Relaxed crystal structures

TlTaWO6 (Ima2), relaxed in HSE06:
{"group": "Ima2", "cell": {"a": 7.333, "b": 10.151, "c": 7.59}, "sites": [["Tl", "4b", 0.25, 0.3555, 0.29], ["Ta", "4a", 0, 0, 0.1849], ["W", "4b", 0.25, 0.7426, -0.0386], ["O", "4b", 0.25, 0.6795, 0.1756], ["O", "4b", 0.25, 0.0669, 0.165], ["O", "8c", 0.4306, 0.8705, -0.0093], ["O", "8c", 0.4295, 0.8706, 0.3576]]}

YBiWO6 (C2/m), relaxed in HSE06:
{"group": "C2/m", "cell": {"a": 16.261, "b": 3.759, "c": 8.104, "beta": 102.25}, "sites": [["Y", "4i", 0.3296, 0, 0.9257], ["Bi", "4i", 0.3166, 0, 0.3905], ["W", "4i", 0.5006, 0.5, 0.2957], ["O", "4i", 0.2501, 0, 0.1199], ["O", "4i", 0.2671, 0, 0.6355], ["O", "4i", 0.424, 0.5, 0.4787], ["O", "4i", 0.4017, 0.5, 0.14], ["O", "4i", 0.417, 0.5, 0.8195], ["O", "4i", 0.4983, 0, 0.3107]]}

LuBiWO6 (Pc), relaxed in HSE06:
{"group": "Pc", "cell": {"a": 8.341, "b": 5.597, "c": 5.297, "beta": 105.11}, "sites": [["Lu", "2a", 0.144, 0.2424, 0.052], ["Bi", "2a", 0.8503, 0.2514, 0.4333], ["W", "2a", 0.4761, 0.6813, 0.231], ["O", "2a", 0.3157, 0.8699, 0.2911], ["O", "2a", 0.6014, 0.4188, 1.0676], ["O", "2a", 0.3409, 0.3967, 0.3803], ["O", "2a", 0.6234, 1.1135, 0.6914], ["O", "2a", -0.0052, 0.0163, 0.2446], ["O", "2a", -0.0017, 0.5104, 0.2469]]}

Bi2WO6 (P2/c), relaxed in HSE06:
{"group": "P2/c", "cell": {"a": 8.46, "b": 5.697, "c": 5.422, "beta": 105.39}, "sites": [["Bi", "4g", 0.3483, 0.2481, 0.4337], ["W", "2e", 0, 0.6767, 0.25], ["O", "2f", 0.5, 0.0179, 0.25], ["O", "2f", 0.5, 0.5049, 0.25], ["O", "4g", 0.1296, 0.4154, 0.0872], ["O", "4g", 0.1526, 0.1264, 0.7135]]}

PbHfWO6 (Pc), relaxed in HSE06:
{"group": "Pc", "cell": {"a": 8.619, "b": 5.6, "c": 5.162, "beta": 104.73}, "sites": [["Hf", "2a", 0.145, 0.2438, 0.052], ["Pb", "2a", 0.8549, 0.2526, 0.4357], ["W", "2a", 0.4728, 0.6833, 0.2157], ["O", "2a", 0.3123, 0.8412, 0.3154], ["O", "2a", 0.5866, 0.4272, 0.053], ["O", "2a", 0.342, 0.3607, 0.3428], ["O", "2a", 0.6075, 0.1, 0.6873], ["O", "2a", 0.027, 0.025, 0.2591], ["O", "2a", 0.0343, 0.5173, 0.2652]]}

LuBiWO6 (P-1), relaxed in HSE06:
{"group": "P-1", "cell": {"a": 8.192, "b": 5.651, "c": 5.358, "alpha": 90.82, "beta": 104.89, "gamma": 86.46}, "sites": [["Lu", "2i", 0.3478, 0.2638, 0.4508], ["Bi", "2i", 0.3568, 0.7649, 0.9331], ["W", "2i", 0.0024, 0.6816, 0.247], ["O", "2i", 0.4906, 0.016, 0.2505], ["O", "2i", 0.4953, 0.5122, 0.2527], ["O", "2i", 0.1305, 0.399, 0.1027], ["O", "2i", 0.1411, 0.577, 0.5643], ["O", "2i", 0.1681, 0.1383, 0.6843], ["O", "2i", 0.1362, 0.8918, 0.198]]}

LuBiWO6 (P21), relaxed in HSE06:
{"group": "P2_1", "cell": {"a": 9.407, "b": 5.382, "c": 5.473, "beta": 117}, "sites": [["Lu", "2a", 0.1334, 0.5, 0.119], ["Bi", "2a", 0.1433, 0.057, 0.6256], ["W", "2a", 0.5148, 0.1364, 0.2664], ["O", "2a", -0.0311, 0.2797, 0.2151], ["O", "2a", 0.0109, 0.781, 0.2656], ["O", "2a", 0.5655, 0.3266, 0.5615], ["O", "2a", 0.5586, 0.3479, 1.0548], ["O", "2a", 0.2963, 0.2006, 0.1049], ["O", "2a", 0.7033, 0.9609, 0.4242]]}

TlLuWO6 (Pc), relaxed in HSE06:
{"group": "Pc", "cell": {"a": 8.36, "b": 5.649, "c": 5.32, "beta": 111.21}, "sites": [["Lu", "2a", 0.152, 0.245, 0.06], ["Tl", "2a", 0.8726, 0.2468, 0.4093], ["W", "2a", 0.4995, 0.6834, 0.2922], ["O", "2a", 0.3364, 0.8679, 0.3265], ["O", "2a", 0.6283, 0.3996, 0.1697], ["O", "2a", 0.3714, 0.3964, 0.4223], ["O", "2a", 0.6536, 0.1203, 0.7769], ["O", "2a", 0.007, 0.0155, 0.2339], ["O", "2a", 0.0163, 0.5135, 0.2272]]}

LuBiWO6 (Cc), relaxed in HSE06:
{"group": "Cc", "cell": {"a": 16.144, "b": 5.586, "c": 5.299, "beta": 93.2}, "sites": [["Lu", "4a", 0.072, 0.2379, 0.02], ["Bi", "4a", 0.4255, 0.2419, 0.9946], ["W", "4a", 0.238, 0.6796, 0.0073], ["O", "4a", 0.1568, 0.8693, 0.8724], ["O", "4a", 0.2995, 0.4161, 0.2288], ["O", "4a", 0.1715, 0.3944, 0.7959], ["O", "4a", 0.3125, 0.1152, 0.6167], ["O", "4a", 0.9959, 0.011, 0.754], ["O", "4a", 1.0008, 0.5041, 0.7538]]}

LuBiWO6 (C2/m), relaxed in HSE06:
{"group": "C2/m", "cell": {"a": 15.912, "b": 3.744, "c": 8.325, "beta": 104.76}, "sites": [["Lu", "4i", 0.1792, 0, 0.0869], ["Bi", "4i", 0.1753, 0, 0.5954], ["W", "4i", 0.4976, 0, 0.7988], ["O", "4i", 0.0018, 0, 0.1684], ["O", "4i", 0.2354, 0, 0.8719], ["O", "4i", 0.2392, 0, 0.3633], ["O", "4i", 0.4059, 0, 0.6284], ["O", "4i", 0.4129, 0, 0.2903], ["O", "4i", 0.4149, 0, 0.9609]]}
